Relaxed structures: amorphous Ga57Zn34In9 oxide

A learned potential made each cell by melting and quenching, and DFT then relaxed it at 0 K.

A cell of the glass, with its volume free (Ga24In4O56Zn14), relaxed in r2SCAN+rVV10:
98
Lattice="10.6601 0 0 0 10.6601 0 0 0 10.6601" pbc="T T T"
O 7.299 1.366 0.243
O 3.581 7.735 0.307
Ga 5.146 8.729 0.296
O 0.597 4.842 0.439
Ga 10.602 3.081 0.49
Ga 2.576 1.286 0.716
Ga 6.3 5.903 0.735
O 6.627 7.764 0.934
O 7.235 4.382 1.038
O 9.295 9.998 1.031
Ga 5.729 1.082 1.184
Ga 9.557 8.201 1.289
O 5.544 9.959 1.646
O 4.758 5.59 1.679
O 0.65 7.819 1.737
O 2.809 2.828 1.878
Ga 0.631 5.934 1.901
Ga 3.473 6.885 1.941
O 10.007 2.393 2.083
O 1.902 0.494 2.325
Zn 4.34 3.812 2.406
Ga 6.862 8.845 2.621
Zn 9.275 0.611 2.699
O 5.658 2.178 2.677
Zn 7.19 3.46 2.673
O 8.504 7.801 2.742
O 9.867 5.29 2.833
O 2.205 5.811 2.802
O 3.266 8.406 2.965
In 1.393 9.349 3.218
Ga 2.066 2.038 3.36
O 7.537 10.425 3.477
Ga 9.898 3.567 3.687
Ga 8.621 6.256 3.85
O 5.9 7.863 3.831
O 7.137 5.111 3.853
O 10.263 10.068 3.903
O 8.297 2.655 4.078
O 0.978 3.289 4.228
O 4.248 4.507 4.225
Zn 6.227 0.951 4.367
Ga 4.324 8.647 4.483
Zn 5.549 5.992 4.551
Zn 8.704 9.389 4.841
In 2.536 5.578 4.854
O 2.961 1.756 5.002
O 2.291 9.527 5.174
O 4.915 10.279 5.205
O 9.34 4.764 5.269
O 8.714 7.41 5.343
O 4.001 7.035 5.424
Ga 7.643 3.867 5.491
Zn 4.24 3.204 5.638
O 6.038 2.53 5.691
Ga 3.328 0.185 6.001
Zn 1.451 2.759 6.079
O 1.278 6.545 6.272
O 6.541 5.26 6.422
O 2.678 4.175 6.51
O 7.986 10.133 6.508
Zn 10.144 5.858 6.611
Ga 7.542 6.808 6.641
Zn 1.527 8.472 6.62
O 8.236 2.919 7.095
O 0.303 1.821 7.154
O 6.252 7.96 7.213
Zn 4.39 7.454 7.358
Ga 6.566 2.231 7.486
Zn 9.482 10.11 7.589
O 3.107 0.971 7.675
O 3.126 8.817 7.713
Ga 2.057 5.454 7.846
Ga 6.646 9.66 7.788
O 5.842 0.649 7.935
O 0.247 4.548 8.037
O 8.841 6.561 7.997
O 0.505 9.426 8.031
Ga 9.754 2.834 8.134
Zn 5.509 5.05 8.265
O 3.794 5.881 8.315
In 1.166 0.691 8.684
O 6.004 3.315 8.838
Ga 4.247 0.33 9.039
O 9.497 0.949 9.003
O 1.192 6.651 9.102
O 7.957 9.244 9.188
O 5.217 9.414 9.305
Ga 7.908 7.371 9.447
In 2.188 8.379 9.519
Ga 10.346 5.602 9.592
O 6.484 6.202 9.561
O 9.322 3.619 9.824
O 2.473 10.38 10.099
Zn 7.391 3.255 10.171
Ga 8.462 0.098 10.256
O 1.22 2.058 10.312
O 4.34 1.377 10.636
O 9.3 6.915 10.598

A cell of the glass, with its volume free (Ga24In4O57Zn15), relaxed in r2SCAN+rVV10:
100
Lattice="10.6737 0 0 0 10.6737 0 0 0 10.6737" pbc="T T T"
O 0.851 1.459 0.002
Ga 5.688 4.725 0.22
O 0.008 8.868 0.212
O 7.499 4.127 0.328
Zn 9.278 4.809 0.417
Zn 4.289 7.324 0.399
O 10.643 6.122 1.018
Zn 4.707 1.777 1.179
O 4.005 5.478 1.151
Ga 1.998 5.694 1.19
O 2.472 9.889 1.246
Zn 9.866 1.808 1.279
O 5.607 10.643 1.345
O 1.819 3.834 1.565
O 5.392 3.409 1.711
Ga 1.152 8.695 1.725
O 9.022 10.62 1.684
O 7.77 7.231 1.751
O 9.29 3.453 2.195
O 2.218 7.276 2.159
O 4.845 8.124 2.214
Ga 4.019 9.93 2.313
Zn 7.312 3.645 2.351
Zn 9.57 7.102 2.401
Zn 7.24 10.515 2.452
O 3.813 1.083 2.805
O 0.486 1.233 2.752
Ga 4.562 4.742 2.886
O 6.29 5.396 3.12
O 10.6 8.712 3.107
Ga 6.446 7.325 3.154
Ga 10.145 10.493 3.238
O 7.062 1.624 3.322
In 2.123 2.289 3.346
Ga 3.616 7.546 3.631
O 7.285 8.979 3.687
O 9.459 5.771 3.833
Zn 5.227 1.848 3.902
Ga 9.803 3.93 3.897
O 3.292 5.76 3.922
O 3.115 9.313 3.894
O 3.996 3.392 4.135
O 0.913 3.703 4.493
O 9.155 0.261 4.702
O 5.241 7.464 4.71
Ga 1.969 5.143 5.01
Ga 7.813 1.613 5.113
O 2.375 1.284 5.214
O 8.646 3.258 5.169
Ga 8.165 9.416 5.213
O 1.016 6.609 5.417
Ga 9.855 6.57 5.407
Ga 2.773 10.179 5.511
O 6.017 2.105 5.723
O 9.211 8.191 6.018
In 4.715 3.743 6.146
O 1.246 9.474 6.191
O 7.285 10.61 6.343
O 2.656 4.447 6.61
O 4.225 9.795 6.641
O 6.025 5.154 6.745
In 5.441 7.176 6.732
In 1.825 2.482 6.795
Zn 7.836 4.276 6.754
O 9.062 5.727 6.846
Zn 5.339 0.672 6.934
Zn 1.559 7.727 6.892
O 3.901 2.112 7.362
O 3.434 7.117 7.528
O 0.233 1.62 7.655
O 7.096 8.089 7.737
Zn 0.32 10.257 7.69
Ga 8.936 7.306 7.842
O 8.123 2.82 7.971
Ga 7.52 9.918 8.083
O 0.166 7.442 8.184
Zn 3.45 9.028 8.293
Zn 2.647 5.556 8.471
O 9.297 9.847 8.583
O 6.222 0.427 8.811
Ga 9.698 2.38 8.805
O 1.917 10.048 8.814
Ga 3.947 2.561 9.125
O 2.479 3.681 9.2
O 5.436 3.47 9.527
Zn 7.182 2.57 9.635
O 8.896 6.759 9.687
O 10.385 3.819 9.803
Ga 0.17 7.156 10.009
O 4.389 8.877 9.952
O 1.987 6.427 10.096
O 8.828 1.375 10.199
O 5.89 6.451 10.221
O 3.759 1.176 10.302
O 7.429 9.227 10.345
Ga 5.706 10.06 10.262
Ga 2.141 0.187 10.387
Ga 9.184 10.103 10.506
Ga 1.293 3.235 10.556
Ga 7.427 7.349 10.627

A cell of the glass, with its volume free (Ga24In4O56Zn14), relaxed in r2SCAN+rVV10:
98
Lattice="10.4737 0 0 0 10.4737 0 0 0 10.4737" pbc="T T T"
O 2.072 4.088 0.052
O 8.899 9.752 0.153
Ga 0.094 0.228 0.305
Ga 5.28 8.38 0.272
Ga 9.516 8.017 0.516
O 1.832 1.096 0.593
Zn 7.37 0.305 0.731
O 4.751 3.349 0.698
Ga 2.208 7.86 0.693
O 9.743 1.846 0.825
Ga 8.446 3.238 0.854
O 5.806 6.702 0.853
O 9.947 4.46 1.041
Ga 3.523 0.555 1.137
O 0.718 8.99 1.195
Zn 0.945 2.778 1.303
O 5.824 9.676 1.411
O 7.059 2.087 1.502
Zn 3.23 4.535 1.599
O 7.494 4.922 1.604
O 2.537 6.465 1.886
O 3.284 9.299 1.916
O 8.914 7.439 2.107
Ga 5.498 2.743 2.359
Ga 6.115 5.862 2.479
O 4.157 1.411 2.607
Zn 9.264 5.56 2.567
O 1.911 3.52 2.807
O 4.866 4.574 2.932
Zn 1.52 9.53 2.894
Ga 4.875 9.451 3.175
Zn 7.93 8.503 3.252
O 0.896 0.761 3.451
Ga 2.763 6.894 3.644
Zn 2.46 1.9 3.743
O 4.535 7.594 3.76
O 6.974 6.733 3.901
O 6.598 9.677 3.922
O 8.271 4.103 4.047
O 0.006 5.938 4.014
O 5.924 2.425 4.245
Zn 1.038 4.348 4.336
O 1.701 8.271 4.364
O 3.876 10.201 4.635
Ga 10.158 0.309 4.731
O 9.265 9.101 4.737
Zn 4.35 4.175 4.8
O 2.776 5.441 4.799
O 8.501 1.056 4.88
Ga 7.641 2.63 4.898
Ga 7.615 5.431 5.089
Ga 4.734 1.281 5.234
O 3.415 2.552 5.328
Ga 5.524 7.269 5.343
In 10.228 7.381 5.43
Ga 7.412 10.008 5.633
O 5.78 5.33 5.726
O 0.316 3.396 5.816
In 2.661 9.159 6.078
O 6.828 8.261 6.211
O 0.764 0.305 6.273
O 6.003 0.674 6.401
O 8.673 5.976 6.459
Zn 2.753 5.937 6.599
O 4.167 7.57 6.647
O 7.562 3.178 6.742
O 1.453 7.41 6.82
Ga 0.804 2.111 7.002
Zn 9.468 4.185 7.13
O 8.222 10.39 7.346
Zn 6.036 4.358 7.453
O 9.636 8.121 7.592
O 3.383 10.251 7.606
Zn 10.04 10.018 7.766
Ga 8.027 1.69 7.883
In 7.659 7.551 7.969
O 9.741 2.287 8.103
O 2.125 2.284 8.215
In 5.364 0.003 8.256
O 4.942 3.08 8.316
O 3.286 5.596 8.341
Ga 0.425 7.004 8.304
O 0.148 5.175 8.376
Ga 4.492 7.016 8.471
O 6.164 6.009 8.582
Zn 3.2 3.739 8.93
Ga 2.453 0.66 9.002
O 5.927 8.579 8.973
O 0.86 10.152 9.133
O 6.843 1.217 9.307
O 7.493 3.846 9.743
O 8.467 6.898 9.828
O 4.153 0.629 9.906
Ga 5.884 2.766 9.869
O 3.623 7.952 9.949
Ga 0.573 5.038 10.16
O 0.737 6.997 10.163
Ga 7.137 5.668 10.303

A cell of the glass, with its volume free (Ga25In3O57Zn15), relaxed in r2SCAN+rVV10:
100
Lattice="10.6091 0 0 0 10.6091 0 0 0 10.6091" pbc="T T T"
O 5.892 7.065 0.047
O 1.458 2.237 0.175
In 5.47 10.32 0.3
Ga 7.743 7.79 0.411
O 3.461 0.165 0.639
Ga 3.325 2.043 0.561
Zn 0.379 7.564 0.604
O 9.461 8.786 0.833
O 9.277 1.467 1.08
Zn 7.586 2.354 1.07
O 4.294 3.73 1.061
Zn 2.72 4.988 1.102
O 9.576 4.391 1.194
Ga 0.075 2.875 1.35
O 5.965 1.349 1.499
O 3.021 6.862 1.618
Ga 4.815 7.143 1.553
O 5.249 8.92 1.916
O 6.845 3.775 2.154
O 1.383 4.205 2.225
O 7.939 7.094 2.152
O 0.251 7.214 2.423
O 3.329 1.957 2.536
Ga 5.222 2.832 2.52
Zn 3.518 10.59 2.583
Ga 7.403 5.388 2.756
O 5.549 5.995 2.85
Ga 9.348 8.392 2.854
Zn 9.399 0.823 3.005
Zn 10.467 5.294 2.979
O 8.026 9.829 3.029
O 0.257 2.099 3.053
Zn 2.084 7.373 3.294
Ga 6.34 9.375 3.328
Ga 1.905 2.755 3.474
O 10.443 9.786 3.714
O 2.846 9.195 3.757
O 8.732 4.968 3.973
O 5.19 0.018 4.111
O 8.296 1.789 4.368
O 5.306 2.839 4.373
O 0.81 6.2 4.642
Ga 5.101 6.357 4.578
O 2.702 3.918 4.682
O 5.747 8.168 4.711
O 8.832 7.92 4.845
O 3.39 6.753 4.938
O 2.284 1.445 5.006
Ga 8.676 3.466 5.079
Ga 4.266 9.281 5.079
In 1.414 10.016 5.12
Zn 8.995 10.017 5.201
In 6.53 1.315 5.348
Ga 3.82 2.584 5.53
Ga 2.246 5.436 5.547
O 6.385 5.751 5.704
Ga 10.276 7.153 5.713
O 10.356 3.604 5.771
Zn 7.3 7.518 6.024
Zn 0.789 2.093 6.163
O 10.456 0.385 6.251
O 7.39 10.162 6.251
O 3.153 9.57 6.439
O 4.804 1.306 6.553
O 7.418 3.197 6.601
O 0.625 8.498 6.559
O 4.227 3.938 6.807
Ga 6.017 4.425 6.928
O 9.422 6.204 7.073
O 1.701 5.437 7.295
Zn 10.539 4.521 7.438
O 6.53 8.01 7.762
Ga 10.585 9.91 7.772
O 1.674 2.459 7.851
Ga 7.279 9.716 8.133
Ga 5.153 1.246 8.315
O 9.076 8.95 8.298
Ga 3.185 9.424 8.261
Zn 3.053 3.705 8.368
Zn 8.33 2.356 8.453
O 6.975 0.949 8.597
O 5.753 5.229 8.59
Ga 9.566 7.202 8.583
O 3.608 7.618 8.652
Ga 2.205 6.409 8.791
Ga 5.427 7.016 8.841
O 1.583 10.221 8.767
O 9.731 3.697 8.916
O 4.781 10.109 8.868
O 9.863 0.792 8.965
Ga 0.981 1.449 9.189
O 4.273 2.398 9.446
O 0.661 7.231 9.403
O 2.818 5.029 9.779
O 8.531 6.453 9.912
O 7.32 3.422 10.001
Zn 5.463 4.016 10.128
Ga 8.748 4.605 10.182
O 7.266 9.47 10.218
Zn 9.087 10.484 10.562

A cell of the glass, with its volume free (Ga24In4O56Zn14), relaxed in r2SCAN+rVV10:
98
Lattice="10.5587 0 0 0 10.5587 0 0 0 10.5587" pbc="T T T"
Ga 9.841 3.884 0.089
Ga 5.056 4.765 0.074
O 2.111 9.544 0.3
O 3.278 4.957 0.488
Ga 7.077 2.166 0.63
Ga 7.586 6.177 0.594
Zn 7.92 9.631 0.894
Ga 10.331 7.656 0.968
Zn 2.33 3.325 1.105
O 8.366 3.399 1.101
O 1.356 6.804 1.332
O 4.516 7.937 1.396
O 0.415 3.34 1.472
O 6.207 5.28 1.466
O 9.736 9.281 1.569
O 9.061 6.421 1.725
Zn 3.368 6.494 1.679
Ga 2.395 9.902 2.032
O 6.215 2.135 2.272
O 6.846 9.666 2.515
O 4.105 10.531 2.505
O 1.295 0.748 2.609
O 8.872 1.173 2.677
Ga 9.638 2.917 2.727
Ga 5.177 8.979 2.704
O 3.279 3.01 2.859
Zn 6.728 4.079 2.936
Ga 10.224 10.486 2.874
Ga 4.554 1.699 2.966
Zn 1.41 6.925 3.322
Ga 8.985 5.949 3.526
O 2.127 8.764 3.474
O 8.533 4.166 3.606
O 3.214 6.049 3.58
In 7.255 0.567 3.921
Zn 1.822 2.008 4.155
O 0.031 2.649 4.335
Ga 3.793 4.449 4.313
O 0.037 6.132 4.338
O 5.184 8.076 4.325
O 5.556 3.943 4.452
O 7.592 6.538 4.546
O 10.11 9.696 4.553
O 5.218 1.234 4.722
Ga 3.634 7.39 5.199
Ga 1.291 9.346 5.173
O 7.656 2.068 5.301
O 3.009 3.155 5.392
Ga 6.76 7.976 5.367
O 2.051 0.5 5.506
O 7.529 9.647 5.461
Ga 9.374 2.608 5.69
O 1.826 7.612 5.653
Ga 6.059 2.787 5.867
O 3.925 5.724 5.995
In 4.032 0.376 6.21
Zn 8.043 5.583 6.234
Ga 0.431 6.511 6.156
Ga 9.222 9.872 6.354
O 4.072 8.845 6.483
O 9.315 4.152 6.695
O 9.737 1.134 6.781
O 9.381 7.061 6.801
Ga 2.567 3.959 6.955
O 6.62 4.188 7.037
O 0.458 9.455 6.988
O 1.25 5.223 7.15
O 6.705 7.139 7.068
Ga 1.061 0.777 7.353
O 5.433 1.528 7.501
O 1.349 2.644 7.606
In 5.21 5.696 7.558
Ga 0.059 3.947 8.029
O 2.885 0.245 8.066
O 8.307 9.706 8.086
O 3.946 3.987 8.179
Ga 3.527 8.982 8.28
Zn 6.557 10.466 8.478
Zn 7.63 3.867 8.644
In 8.394 7.553 8.589
O 2.399 7.67 8.799
Ga 4.471 2.386 8.942
Zn 9.179 0.87 8.994
O 9.264 2.88 9.103
Zn 0.846 8.99 9.063
O 5.095 9.457 9.115
O 0.457 0.408 9.183
O 5.343 6.196 9.523
O 0.533 4.765 9.649
O 8.214 5.496 9.551
O 10.177 7.681 9.714
Zn 1.792 6.199 9.873
O 5.964 3.186 9.95
Zn 2.173 0.708 10.053
O 7.524 0.652 10.24
Zn 5.394 8.009 10.28
O 3.385 2.098 10.408
O 7.376 7.958 10.524

A cell of the glass, with its volume free (Ga24In4O57Zn15), relaxed in r2SCAN+rVV10:
100
Lattice="10.7098 0 0 0 10.7098 0 0 0 10.7098" pbc="T T T"
Ga 2.438 5.848 0.165
O 2.103 4.014 0.35
Ga 0.45 3.172 0.637
O 4.726 3.262 0.712
O 0.04 9.795 0.66
O 3.099 10.708 0.766
Ga 6.939 9.251 0.859
Ga 1.286 0.429 1.222
Ga 7.749 6.253 1.246
O 6.007 0.124 1.263
O 9.447 6.925 1.33
In 6.5 2.29 1.393
O 6.464 7.617 1.46
Zn 2.538 8.405 1.782
O 1.929 6.453 1.925
O 10.417 4.258 2.018
O 8.376 9.699 1.978
Ga 4.399 10.528 2.101
O 8.327 1.918 2.238
O 0.897 2.018 2.172
O 7.31 4.843 2.329
Ga 0.005 6.159 2.428
Ga 10.193 9.28 2.411
Zn 3.914 3.117 2.48
O 1.46 9.887 2.727
O 4.118 8.893 2.797
Zn 8.738 3.741 2.987
Zn 5.426 7.543 3.133
Ga 8.14 0.392 3.198
O 3.882 1.123 3.274
O 5.768 2.891 3.326
O 4.526 5.86 3.252
Ga 0.803 3.387 3.548
O 10.69 7.849 3.454
Ga 2.72 5.742 3.617
O 2.727 3.823 3.785
Zn 5.984 4.747 3.807
O 0.784 5.313 3.99
O 9.772 10.58 3.956
Zn 2.338 0.374 4.091
O 6.799 0.311 4.502
O 9.714 2.867 4.54
O 6.679 7.967 4.605
Zn 5.305 1.617 4.66
O 8.858 5.377 4.749
Ga 1.152 8.433 4.78
O 1.407 1.947 4.921
O 2.519 7.133 4.924
Ga 10.412 1.217 5.037
Zn 7.554 6.561 5.506
Ga 6.571 9.501 5.529
O 2.011 9.871 5.523
Zn 10.458 5.914 5.574
O 6.516 4.818 5.75
Zn 8.437 3.888 5.886
In 2.611 3.206 6.157
O 0.115 7.785 6.208
O 4.422 2.06 6.289
O 3.68 5.008 6.393
Ga 2.411 6.321 6.605
O 10.156 0.65 6.747
O 1.048 5.057 6.75
Zn 3.293 9.414 6.846
O 5.222 9.609 6.789
O 7.948 9.706 6.915
Ga 5.348 5.17 7.114
Ga 9.406 8.474 7.152
O 8.414 6.933 7.281
O 8.387 2.824 7.439
Ga 8.436 0.889 7.48
O 2.913 7.629 7.806
Ga 5.254 2.061 7.945
O 5.593 6.791 8.004
O 6.648 0.863 8.116
O 1.805 2.772 8.061
In 0.709 0.986 8.43
O 5.368 3.855 8.422
Ga 6.316 9.745 8.372
O 2.185 10.129 8.521
Zn 0.728 4.463 8.59
O 10.239 9.111 8.647
Zn 7.397 6.817 8.843
O 9.258 1.03 9.215
O 4.155 1.394 9.249
Ga 4.252 7.379 9.239
In 1.237 8.159 9.17
Ga 8.614 2.865 9.34
O 1.156 6.113 9.528
O 4.9 9.171 9.481
Ga 3.563 10.438 9.73
O 10.131 3.719 9.844
O 7.525 9.126 9.766
Zn 2.987 2.69 10.011
Zn 9.299 9.985 10.135
Ga 5.667 4.452 10.222
O 4.212 5.772 10.207
O 7.083 2.997 10.263
O 7.128 5.674 10.282
O 1.171 1.554 10.399
O 2.792 7.967 10.565
